Relaxed structures: GaSe on WSSe

In the stack, the two sheets are strained by up to about 3% to share a cell.

The stack (Ga6S4Se10W4), relaxed in r2SCAN+rVV10:
24
Lattice="6.4862 0 0 -3.2431 5.6172 0 0 0 25.5823" pbc="T T F"
S 0 1.872 7.001
S 3.243 1.872 7.002
S -1.622 4.681 7.001
S 1.621 4.681 7.001
W 0 -0.001 8.53
W 3.242 0 8.53
W -1.622 2.808 8.53
W 1.622 2.809 8.53
Se 0.003 1.872 10.225
Se 3.244 1.873 10.233
Se -1.623 4.679 10.231
Se 1.619 4.683 10.228
Se 2.474 0.172 13.818
Se -0.774 2.044 13.822
Se 2.475 3.913 13.82
Ga 0.311 0.17 14.986
Ga 3.553 2.043 14.988
Ga 0.31 3.916 14.986
Ga 0.309 0.169 17.419
Ga 3.552 2.042 17.418
Ga 0.31 3.914 17.419
Se 2.472 0.17 18.583
Se -0.771 2.042 18.583
Se 2.472 3.915 18.583
